Relaxed structures from a DFT study of an In dangling bond (backed by two P and one O) near the interface of Al2O3 on In-terminated InP(001)

They can include metastable forms and reference structures, such as a clean host or a free molecule. Learned potentials proposed many of the starting structures, and made any amorphous part.

A reaction's end (Al58FH2In56O98P48, net moment 1 μB), relaxed in HSE06:
263
Lattice="11.8136 0 0 0 11.8136 0 0.3338 0.4991 31.6408" pbc="T T T"
In 0.455 0.103 0.125
O 7.845 10.908 0.145
In 9.045 3.118 0.161
In 11.357 6.539 0.254
In 5.976 0.21 0.399
In 2.74 3.301 0.499
In 2.957 9.15 1.042
In 8.834 9.307 1.02
P 4.494 4.82 1.536
P 7.45 1.834 1.702
P 10.309 4.727 1.716
P 1.464 1.658 1.905
P 1.333 7.503 1.875
P 7.243 7.579 1.856
P 10.612 10.809 1.922
P 4.571 10.706 2.058
In 5.897 3.336 3.103
In 8.937 0.376 3.24
In 11.805 3.262 3.237
In 2.996 6.061 3.222
In 8.802 6.159 3.262
In 2.988 0.338 3.436
In 5.98 9.097 3.446
In 11.848 9.164 3.384
P 4.536 1.848 4.745
P 7.357 4.683 4.746
P 10.332 7.627 4.748
P 10.351 1.829 4.781
P 1.499 4.673 4.754
P 4.382 7.619 4.765
P 7.488 10.673 4.767
P 1.541 10.603 4.851
In 5.971 0.314 6.216
In 11.828 0.306 6.225
In 2.998 3.234 6.233
In 8.852 3.256 6.245
In 5.912 6.178 6.218
In 11.841 6.177 6.212
In 8.906 9.143 6.229
In 2.992 9.11 6.294
P 1.519 1.755 7.705
P 7.421 1.762 7.741
P 4.46 4.707 7.719
P 10.362 4.714 7.707
P 1.491 7.639 7.73
P 7.405 7.665 7.686
P 4.492 10.628 7.698
P 10.377 10.617 7.707
In 2.991 0.268 9.169
In 8.903 0.268 9.183
In 5.938 3.241 9.19
In 11.844 3.227 9.167
In 2.984 6.171 9.182
In 8.891 6.2 9.162
In 5.945 9.138 9.173
In 11.836 9.135 9.179
P 4.461 1.752 10.649
P 4.483 7.632 10.649
P 1.498 10.614 10.648
P 10.392 1.736 10.659
P 1.494 4.712 10.652
P 7.43 4.722 10.651
P 10.377 7.646 10.661
P 7.431 10.596 10.655
In 5.971 0.292 12.1
In 2.973 3.232 12.095
In 8.921 3.243 12.095
In 5.971 6.182 12.148
In 2.957 9.089 12.066
In 8.894 9.107 12.123
In 11.847 0.256 12.159
In 11.846 6.172 12.151
P 4.458 10.567 13.474
P 1.496 1.797 13.597
P 7.453 1.787 13.566
P 4.471 4.676 13.58
P 10.389 4.671 13.631
P 1.509 7.661 13.626
P 10.341 10.575 13.619
P 7.485 7.612 13.65
In 3.028 0.262 14.906
In 2.992 6.134 15.039
In 5.972 9.188 14.96
In 8.901 0.311 15.056
In 5.933 3.197 15.058
In 11.76 9.053 15.11
In 11.832 3.216 15.16
In 8.947 6.097 15.165
P 4.637 1.488 16.441
P 4.601 7.595 16.43
P 1.413 10.748 16.37
P 7.276 10.77 16.462
P 10.394 1.668 16.634
P 7.421 4.588 16.625
P 1.56 4.707 16.586
P 10.494 7.462 16.728
In 2.954 9.112 17.438
In 8.8 9.107 17.52
In 3.032 2.936 17.64
In 6.304 6.432 17.952
In 0.305 0.449 18.144
In 8.82 2.986 18.142
In 6.042 0.34 18.434
O 1.492 7.939 18.367
In 0.479 6.156 18.458
O 7.285 8.097 18.587
O 1.498 2.022 18.768
O 7.768 1.389 19.124
O 4.406 3.301 19.152
H 9.576 4.04 19.284
O 2.693 10.112 19.31
O 8.626 10.201 19.348
O 4.318 0.652 19.74
O 3.337 5.963 19.686
Al 1.324 8.98 19.756
O 5.635 10.23 19.817
O 0.673 4.571 19.904
Al 7.132 9.272 19.911
Al 4.559 4.8 20
O 6.03 5.807 19.952
O 11.436 9.321 20.02
O 11.517 11.764 20.059
Al 1.1 2.897 20.23
Al 10.097 10.614 20.312
Al 3.98 10.818 20.319
O 11.711 6.913 20.625
Al 4.354 2.209 20.719
Al 7.954 1.39 20.931
O 11.395 2.431 21.008
O 6.232 2.155 21.098
O 2.253 8.3 21.113
O 2.568 2.903 21.226
Al 3.051 6.772 21.162
O 9.513 0.411 21.315
Al 0.415 5.463 21.391
O 7.132 8.196 21.373
Al 6.164 6.683 21.526
Al 10.956 8.304 21.501
O 4.723 3.985 21.583
O 9.547 9.502 21.594
O 8.517 3.025 21.679
Al 11.357 0.749 21.762
O 3.164 10.62 21.99
Al 10.238 3.22 22.13
Al 6.674 3.645 22.093
O 2.076 5.609 22.148
O 7.289 11.935 22.114
O 4.508 6.861 22.151
O 4.254 1.149 22.31
O 10.898 4.852 22.397
O 1.215 0.872 22.537
O 6.894 5.403 22.527
Al 3.034 4.034 22.592
O 9.844 7.348 22.634
Al 2.138 9.224 22.639
Al 8.446 8.521 22.66
O 0.321 9.005 22.692
Al 5.933 1.057 22.758
Al 8.936 11.472 22.98
Al 2.838 12.12 22.965
O 10.832 11.417 23.177
O 10.939 2.282 23.461
O 6.476 2.651 23.537
Al 10.218 5.98 23.648
O 1.579 3.681 23.772
O 2.855 8.058 23.797
O 8.507 9.937 23.833
Al 0.978 2.003 23.936
O 4.107 4.69 23.891
Al 3.774 6.511 23.98
O 7.575 7.653 24.009
Al 11.739 10.178 23.978
O 8.804 1.055 24.14
Al 7.212 5.957 24.223
O 1.748 10.279 24.247
O 8.896 5.135 24.42
O 6.104 0.422 24.529
O 2.78 1.191 24.521
O 11.675 6.301 24.625
Al 7.303 1.707 24.742
Al 1.148 5.05 24.886
O 5.259 6.793 24.883
Al 10.248 1.614 25.107
Al 2.352 8.922 25.26
Al 8.142 8.912 25.263
O 12.038 1.373 25.398
Al 4.999 4.544 25.408
O 6.741 4.734 25.414
O 2.577 5.906 25.407
O 10.958 9.525 25.415
O 6.312 9.537 25.529
O 9.415 7.547 25.752
Al 8.489 4.093 25.889
Al 11.327 7.718 25.889
Al 3.687 1.345 26.025
O 10.19 3.293 26.001
Al 5.349 8.152 26.024
Al 6.073 11.222 25.968
O 7.801 2.455 26.189
O 4.616 2.917 26.195
O 1.203 8.271 26.398
O 3.68 8.718 26.377
O 9.712 0.433 26.488
O 1.024 4.234 26.471
O 4.572 11.771 26.709
O 8.531 9.701 26.856
Al 10.227 10.489 26.875
Al 0.734 0.933 26.981
O 4.466 5.301 27.042
Al 2.573 5.053 27.177
O 12.046 11.137 27.236
O 2.394 1.378 27.279
Al 11.397 3.57 27.277
O 11.065 6.529 27.255
Al 9.303 6.645 27.258
O 6.487 7.519 27.267
O 8.621 5.047 27.401
O 6.933 12 27.352
Al 8.397 1.236 27.562
Al 2.549 8.05 27.768
Al 4.803 3.659 27.897
O 11.56 1.965 28.05
O 1.881 6.388 28.146
Al 7.564 8.892 28.21
Al 5.538 6.345 28.303
O 3.079 3.71 28.378
O 10.737 9.449 28.425
Al 5.427 11.725 28.5
Al 12.04 6.129 28.645
O 4.102 7.522 28.571
O 8.774 7.512 28.636
O 5.894 9.8 28.565
O 8.522 2.636 28.665
O 6.153 4.619 28.657
O 4.946 2.068 28.761
Al 0.364 10.347 28.779
Al 3.017 1.816 28.916
Al 7.912 4.224 28.856
O 11.7 4.401 28.858
O 1.948 9.493 28.876
O 9.215 12.127 29.054
O 3.701 11.865 29.257
Al 10.673 1.211 29.425
Al 5.107 8.563 29.577
H 5.209 2.147 29.701
Al 9.898 8.456 29.671
O 8.327 9.586 29.705
O 11.398 7.139 29.864
O 6.137 7.163 29.895
O 11.795 11.692 29.905
Al 2.97 10.484 29.985
O 6.431 12.032 29.995
Al 8.046 11.265 30.052
O 1.805 2.085 30.173
Al 0.639 3.443 30.205
O 8.321 4.807 30.468
O 10.951 2.458 30.734
O 4.13 9.377 30.732
O 1.397 4.633 31.217
F 4.714 2.361 31.375
O 10.253 8.583 31.414
O 2.114 10.871 31.448
In 6.969 6.209 31.585

A reaction's end (Al58FH2In56O98P48, net moment 1 μB), relaxed in HSE06:
263
Lattice="11.8136 0 0 0 11.8136 0 0.3338 0.4991 31.6408" pbc="T T T"
In 6.318 5.783 0.066
O 7.763 10.847 0.139
In 0.302 0.04 0.249
In 8.939 3.117 0.222
In 11.455 6.282 0.209
In 5.918 0.232 0.397
In 2.666 3.116 0.354
In 8.789 9.209 0.895
In 2.907 9.156 1.033
P 4.422 4.661 1.514
P 7.372 1.78 1.803
P 10.249 4.707 1.804
P 1.323 7.455 1.838
P 7.236 7.475 1.843
P 1.409 1.626 1.946
P 10.505 10.697 1.949
P 4.553 10.666 2.06
In 5.833 3.235 3.177
In 2.983 6.044 3.184
In 8.876 0.32 3.267
In 11.748 3.219 3.26
In 8.8 6.115 3.332
In 2.959 0.293 3.433
In 5.914 9.016 3.412
In 11.817 9.076 3.371
P 1.5 4.633 4.728
P 4.469 1.781 4.806
P 10.314 1.763 4.802
P 7.309 4.639 4.768
P 4.359 7.55 4.772
P 10.31 7.596 4.795
P 1.501 10.545 4.832
P 7.446 10.564 4.754
In 5.944 0.231 6.212
In 11.804 0.249 6.228
In 5.887 6.129 6.249
In 11.84 6.123 6.208
In 2.95 3.198 6.26
In 8.819 3.204 6.252
In 2.958 9.065 6.281
In 8.879 9.104 6.264
P 1.481 1.707 7.72
P 7.389 1.698 7.737
P 4.428 4.662 7.741
P 10.345 4.665 7.701
P 1.474 7.594 7.734
P 7.38 7.62 7.71
P 4.459 10.568 7.705
P 10.354 10.58 7.728
In 2.971 0.228 9.171
In 8.883 0.235 9.197
In 5.918 3.19 9.19
In 11.815 3.185 9.178
In 2.964 6.137 9.198
In 8.882 6.154 9.165
In 5.921 9.097 9.188
In 11.82 9.093 9.185
P 7.414 4.678 10.648
P 4.442 1.711 10.655
P 10.368 1.701 10.675
P 1.471 4.676 10.659
P 4.463 7.596 10.666
P 10.362 7.607 10.667
P 1.481 10.576 10.654
P 7.41 10.56 10.664
In 5.958 0.263 12.109
In 2.96 3.203 12.097
In 8.906 3.216 12.106
In 2.943 9.063 12.077
In 8.882 9.076 12.125
In 11.836 0.225 12.164
In 5.963 6.145 12.15
In 11.834 6.142 12.16
P 4.446 10.541 13.484
P 1.484 1.771 13.6
P 7.44 1.761 13.576
P 4.461 4.646 13.585
P 10.378 4.644 13.641
P 1.498 7.633 13.635
P 10.328 10.546 13.623
P 7.475 7.582 13.653
In 3.022 0.246 14.912
In 2.99 6.112 15.043
In 5.971 9.168 14.963
In 8.899 0.291 15.06
In 5.925 3.175 15.067
In 11.753 9.033 15.114
In 11.831 3.196 15.165
In 8.938 6.075 15.17
P 4.6 7.578 16.432
P 1.404 10.733 16.37
P 4.629 1.47 16.451
P 7.272 10.756 16.466
P 10.392 1.65 16.64
P 7.413 4.573 16.633
P 1.558 4.69 16.591
P 10.483 7.447 16.732
In 2.96 9.106 17.432
In 8.801 9.102 17.529
In 3.041 2.932 17.655
In 6.31 6.43 17.956
In 0.316 0.445 18.146
In 8.823 2.98 18.144
In 6.048 0.338 18.441
In 0.464 6.158 18.443
O 1.498 7.932 18.361
O 7.283 8.098 18.595
O 1.504 2.017 18.78
O 7.771 1.388 19.135
O 4.429 3.301 19.153
H 9.593 4.031 19.279
O 2.692 10.124 19.297
O 8.625 10.205 19.354
O 3.379 5.972 19.664
Al 1.321 8.986 19.74
O 4.329 0.662 19.753
O 5.635 10.234 19.821
O 0.683 4.575 19.899
Al 7.132 9.277 19.917
Al 4.591 4.802 19.996
O 6.068 5.8 19.96
O 11.429 9.325 19.994
O 11.529 11.764 20.065
Al 1.113 2.903 20.238
Al 10.099 10.623 20.311
Al 3.978 10.827 20.314
O 11.714 6.922 20.612
Al 4.375 2.217 20.733
Al 7.963 1.4 20.942
O 11.41 2.438 21.027
O 6.249 2.163 21.117
Al 3.073 6.792 21.13
O 2.265 8.316 21.092
O 2.589 2.918 21.223
O 9.525 0.423 21.321
Al 0.43 5.477 21.379
O 7.15 8.208 21.382
Al 6.192 6.689 21.528
Al 10.961 8.313 21.487
O 4.749 3.996 21.581
O 9.564 9.517 21.601
O 8.533 3.039 21.685
Al 11.375 0.748 21.753
O 3.163 10.649 21.981
Al 10.253 3.235 22.14
Al 6.695 3.657 22.105
O 2.093 5.635 22.119
O 4.529 6.891 22.123
O 7.306 11.953 22.137
O 4.273 1.166 22.334
O 10.912 4.872 22.39
O 1.222 0.896 22.542
O 6.923 5.418 22.546
Al 3.054 4.062 22.58
O 9.854 7.361 22.634
Al 2.149 9.249 22.615
Al 8.463 8.545 22.671
O 0.333 9.028 22.66
Al 5.951 1.071 22.789
Al 8.947 11.499 23
Al 2.846 12.144 22.98
O 10.845 11.445 23.188
O 10.947 2.342 23.5
O 6.508 2.671 23.558
Al 10.236 5.993 23.641
O 1.595 3.716 23.748
O 2.88 8.095 23.765
O 8.523 9.958 23.846
Al 0.998 2.037 23.94
O 4.127 4.747 23.853
Al 3.797 6.554 23.935
O 7.606 7.675 24.024
Al 11.75 10.184 23.958
O 8.824 1.08 24.168
Al 7.252 5.979 24.238
O 1.752 10.294 24.236
O 2.773 1.228 24.532
O 8.938 5.155 24.468
O 6.136 0.435 24.556
O 11.683 6.336 24.616
Al 7.32 1.729 24.773
Al 1.168 5.094 24.847
O 5.291 6.802 24.851
Al 10.27 1.65 25.122
Al 2.36 8.926 25.24
Al 8.15 8.934 25.283
O 12.053 1.421 25.408
Al 5.02 4.651 25.378
O 6.782 4.771 25.449
O 2.586 5.969 25.351
O 10.957 9.512 25.379
O 6.325 9.555 25.55
O 9.4 7.554 25.814
Al 11.322 7.719 25.906
Al 3.702 1.444 26.035
Al 8.504 4.133 25.95
Al 5.377 8.151 26.023
Al 6.053 11.234 26.007
O 4.606 3.028 26.092
O 10.197 3.308 26.092
O 7.86 2.471 26.226
O 3.699 8.719 26.346
O 1.054 4.285 26.431
O 1.205 8.305 26.394
O 9.736 0.436 26.504
O 4.57 11.85 26.703
Al 10.268 10.47 26.833
O 8.564 9.738 26.861
Al 0.798 0.929 26.957
O 4.474 5.403 26.987
Al 2.611 5.121 27.116
O 11.061 6.491 27.249
O 12.077 11.134 27.179
O 2.411 1.451 27.296
Al 11.498 3.563 27.27
Al 9.299 6.637 27.313
O 6.499 7.519 27.276
O 6.94 12.048 27.351
Al 8.406 1.218 27.518
O 8.609 5.016 27.544
Al 4.797 3.698 27.846
Al 2.576 8.099 27.759
O 11.622 1.949 28.042
O 1.907 6.434 28.107
O 3.082 3.824 28.305
Al 5.467 6.431 28.311
Al 7.629 8.946 28.255
O 10.813 9.382 28.347
Al 5.396 12.166 28.498
O 4.917 2.11 28.558
Al 12.082 6.114 28.611
O 4.105 7.618 28.588
O 6.019 4.749 28.703
O 8.783 7.525 28.689
O 6.064 9.79 28.662
Al 0.435 10.289 28.691
O 7.928 2.673 28.791
Al 3.138 1.948 28.908
O 11.74 4.382 28.859
O 2.027 9.535 28.854
Al 7.71 4.433 29.013
O 9.229 0.548 29.093
O 3.715 11.964 29.297
Al 10.863 1.114 29.425
H 7.411 2.142 29.426
Al 5.13 8.656 29.597
Al 9.994 8.438 29.673
O 8.527 9.695 29.674
O 11.455 7.116 29.838
O 11.894 11.572 29.861
O 6.076 7.207 29.966
Al 2.978 10.588 30.004
Al 8.066 11.331 30.034
O 6.532 12.252 29.95
O 2.093 2.392 30.276
Al 0.665 3.481 30.252
O 7.962 4.944 30.687
O 4.132 9.462 30.743
O 11.254 2.229 30.756
O 1.248 4.763 31.298
O 10.292 8.469 31.421
O 2.109 10.945 31.48
F 4.702 2.242 31.631

A reaction's end (Al58FHIn56O98P48), relaxed in HSE06:
262
Lattice="11.8136 0 0 0 11.8136 0 0.3338 0.4991 31.6408" pbc="T T T"
In 0.502 0.143 0.032
O 7.819 10.803 0.101
In 8.958 3.049 0.166
In 11.451 6.314 0.172
In 6.015 0.042 0.38
In 2.576 3.353 0.372
In 8.875 9.209 0.883
In 2.905 9.091 0.967
P 4.492 4.687 1.488
P 7.386 1.743 1.69
P 10.262 4.644 1.708
P 1.336 7.412 1.831
P 7.283 7.453 1.771
P 10.609 10.754 1.837
P 1.455 1.66 1.876
P 4.524 10.634 2.019
In 5.876 3.229 3.13
In 8.937 0.274 3.189
In 11.755 3.187 3.226
In 3.029 6.042 3.182
In 8.82 6.079 3.262
In 5.941 8.981 3.348
In 11.824 9.102 3.306
In 2.962 0.301 3.397
P 4.511 1.768 4.745
P 1.517 4.611 4.681
P 7.341 4.621 4.726
P 4.391 7.552 4.749
P 10.336 7.572 4.714
P 7.468 10.551 4.678
P 10.316 1.744 4.759
P 1.519 10.543 4.791
In 5.976 0.212 6.17
In 11.819 0.239 6.197
In 2.98 3.184 6.216
In 8.842 3.191 6.228
In 5.915 6.115 6.219
In 11.862 6.118 6.165
In 8.9 9.079 6.198
In 2.978 9.071 6.253
P 1.503 1.7 7.677
P 7.405 1.686 7.701
P 4.446 4.652 7.702
P 10.368 4.663 7.662
P 1.491 7.591 7.692
P 7.404 7.614 7.668
P 4.484 10.568 7.67
P 10.362 10.56 7.678
In 2.99 0.225 9.147
In 11.838 3.182 9.149
In 8.903 6.15 9.14
In 8.9 0.22 9.168
In 5.934 3.18 9.166
In 2.98 6.131 9.169
In 5.943 9.09 9.161
In 11.833 9.086 9.156
P 4.454 1.709 10.632
P 10.383 1.697 10.639
P 1.486 4.675 10.633
P 7.428 4.674 10.618
P 4.477 7.593 10.634
P 10.376 7.604 10.642
P 1.493 10.573 10.622
P 7.423 10.557 10.64
In 11.849 0.224 12.146
In 5.969 0.26 12.097
In 2.971 3.202 12.086
In 8.92 3.212 12.088
In 5.975 6.142 12.132
In 11.846 6.139 12.148
In 2.957 9.062 12.059
In 8.896 9.074 12.113
P 4.453 10.544 13.47
P 1.491 1.772 13.585
P 7.448 1.763 13.559
P 4.471 4.649 13.569
P 10.386 4.644 13.625
P 1.507 7.637 13.617
P 7.482 7.583 13.634
P 10.34 10.55 13.604
In 3.027 0.248 14.912
In 2.998 6.117 15.037
In 5.982 9.173 14.959
In 8.906 0.291 15.055
In 5.934 3.178 15.065
In 11.764 9.04 15.112
In 11.835 3.196 15.166
In 8.949 6.081 15.165
P 4.633 1.473 16.449
P 4.602 7.588 16.425
P 1.406 10.745 16.375
P 7.277 10.764 16.461
P 10.394 1.651 16.638
P 7.419 4.582 16.625
P 1.564 4.697 16.584
P 10.492 7.456 16.724
In 2.963 9.116 17.44
In 8.812 9.116 17.534
In 3.04 2.933 17.659
In 6.312 6.44 17.958
In 0.309 0.449 18.176
In 8.819 2.977 18.152
O 1.488 7.951 18.358
In 6.04 0.344 18.465
In 0.489 6.162 18.464
O 7.285 8.114 18.588
O 1.492 2.036 18.775
O 7.762 1.397 19.145
O 4.417 3.308 19.156
H 9.586 4.046 19.27
O 2.696 10.129 19.302
O 8.631 10.223 19.35
O 3.342 5.972 19.671
Al 1.317 8.998 19.747
O 4.314 0.674 19.761
O 5.64 10.257 19.809
O 0.665 4.588 19.905
Al 7.138 9.292 19.916
Al 4.565 4.81 20.002
O 6.036 5.821 19.95
O 11.432 9.348 20.007
O 11.522 11.793 20.093
Al 1.098 2.914 20.242
Al 10.097 10.651 20.332
Al 3.974 10.839 20.329
O 11.706 6.935 20.618
Al 4.355 2.223 20.754
Al 7.944 1.412 20.961
O 11.394 2.46 21.018
O 6.229 2.17 21.124
Al 3.05 6.789 21.146
O 2.25 8.318 21.098
O 2.57 2.925 21.228
O 9.51 0.438 21.339
Al 0.403 5.485 21.395
O 7.138 8.22 21.373
Al 6.17 6.704 21.525
Al 10.956 8.33 21.5
O 4.725 4 21.584
O 9.552 9.524 21.596
O 8.516 3.048 21.695
Al 11.36 0.795 21.816
O 3.168 10.642 21.989
Al 10.238 3.241 22.15
Al 6.671 3.661 22.123
O 2.068 5.633 22.129
O 4.51 6.899 22.126
O 7.284 11.955 22.141
O 4.247 1.162 22.355
O 10.89 4.876 22.407
O 6.89 5.429 22.536
O 1.227 0.896 22.574
Al 3.027 4.067 22.593
O 9.849 7.377 22.635
Al 2.144 9.249 22.62
Al 8.453 8.555 22.672
O 0.327 9.044 22.683
Al 5.927 1.065 22.811
Al 8.929 11.516 23.014
Al 2.836 12.117 23.032
O 10.827 11.45 23.206
O 10.955 2.28 23.46
O 6.477 2.664 23.567
Al 10.216 6.015 23.659
O 1.587 3.714 23.78
O 2.864 8.096 23.779
O 8.52 9.971 23.846
O 4.113 4.755 23.853
Al 1.02 2.025 23.988
Al 3.787 6.558 23.967
O 7.58 7.697 24.014
Al 11.755 10.213 23.976
O 8.799 1.105 24.164
Al 7.193 6.007 24.234
O 1.774 10.326 24.225
O 8.889 5.188 24.442
O 6.12 0.423 24.57
O 2.755 1.211 24.586
O 11.692 6.342 24.606
Al 7.291 1.726 24.795
Al 1.163 5.093 24.888
O 5.283 6.833 24.857
Al 10.257 1.645 25.122
Al 2.384 8.967 25.243
Al 8.153 8.953 25.281
Al 4.985 4.587 25.38
O 6.734 4.761 25.408
O 2.596 5.946 25.395
O 10.983 9.568 25.416
O 12.045 1.464 25.463
O 6.341 9.562 25.578
O 9.427 7.585 25.739
Al 8.464 4.132 25.897
Al 11.344 7.766 25.87
O 10.167 3.333 25.979
Al 5.389 8.16 26.046
Al 6.045 11.239 26.034
Al 3.649 1.418 26.13
O 4.535 3.008 26.107
O 7.781 2.499 26.239
O 1.229 8.316 26.374
O 3.714 8.749 26.353
O 9.704 0.473 26.5
O 1.027 4.286 26.479
O 4.536 11.798 26.73
O 8.58 9.718 26.884
Al 10.254 10.531 26.883
O 4.485 5.345 27.014
Al 0.765 1.011 27.051
Al 11.381 3.599 27.241
Al 2.612 5.086 27.177
Al 9.313 6.649 27.226
O 11.077 6.554 27.202
O 6.546 7.464 27.246
O 12.05 11.205 27.246
O 2.392 1.48 27.407
O 8.627 5.056 27.433
O 6.918 12.068 27.375
Al 8.388 1.286 27.583
Al 2.583 8.094 27.74
Al 4.812 3.654 27.867
O 11.506 2.018 28.07
O 1.912 6.436 28.118
Al 7.654 8.863 28.24
Al 5.539 6.332 28.261
O 3.107 3.837 28.442
O 10.808 9.44 28.415
O 4.923 2.059 28.496
O 4.142 7.559 28.532
Al 5.375 12.164 28.495
O 6.155 4.637 28.633
Al 12.07 6.149 28.56
O 8.834 7.478 28.649
O 6.099 9.688 28.645
O 8.563 2.68 28.743
O 11.631 4.453 28.817
O 1.996 9.55 28.837
Al 0.399 10.388 28.769
Al 7.874 4.253 28.897
O 9.172 12.127 29.038
Al 3.157 1.988 29.111
Al 10.607 1.238 29.412
O 3.72 11.964 29.366
Al 5.162 8.559 29.563
Al 10.004 8.409 29.662
O 11.476 7.135 29.812
O 8.479 9.544 29.75
O 6.092 7.09 29.933
O 11.744 11.721 29.898
Al 3.027 10.522 29.95
Al 8.006 11.198 29.977
O 6.434 12.051 29.988
O 1.658 2.161 30.171
Al 0.496 3.488 30.161
O 8.103 4.821 30.618
O 10.841 2.498 30.729
O 4.153 9.373 30.706
F 4.071 2.606 30.814
O 1.196 4.74 31.199
O 10.32 8.417 31.428
O 2.096 10.846 31.401
In 6.784 6.201 31.62
